Relaxed crystal structures

CaCu2 (Fd-3m), relaxed in r2SCAN:
{"group": "Fd-3m", "origin": 2, "cell": {"a": 7.441}, "sites": [["Ca", "8a", 0.125, 0.125, 0.125], ["Cu", "16d", 0.5, 0.5, 0.5]]}

MnFeB2 (P21/m), relaxed in r2SCAN:
{"group": "P2_1/m", "cell": {"a": 5.503, "b": 2.934, "c": 4.085, "beta": 90.26}, "sites": [["Mn", "2e", 0.1769, 0.25, 0.1216], ["Fe", "2e", 0.6762, 0.25, 0.3787], ["B", "2e", 0.0342, 0.25, 0.618], ["B", "2e", 0.5354, 0.25, 0.8859]]}

Sr3Rh2O7 (I4/mmm), relaxed in r2SCAN:
{"group": "I4/mmm", "cell": {"a": 3.902, "c": 20.578}, "sites": [["Sr", "2b", 0, 0, 0.5], ["Sr", "4e", 0, 0, 0.3154], ["Rh", "4e", 0, 0, 0.0993], ["O", "2a", 0, 0, 0], ["O", "4e", 0, 0, 0.1968], ["O", "8g", 0, 0.5, 0.0973]]}
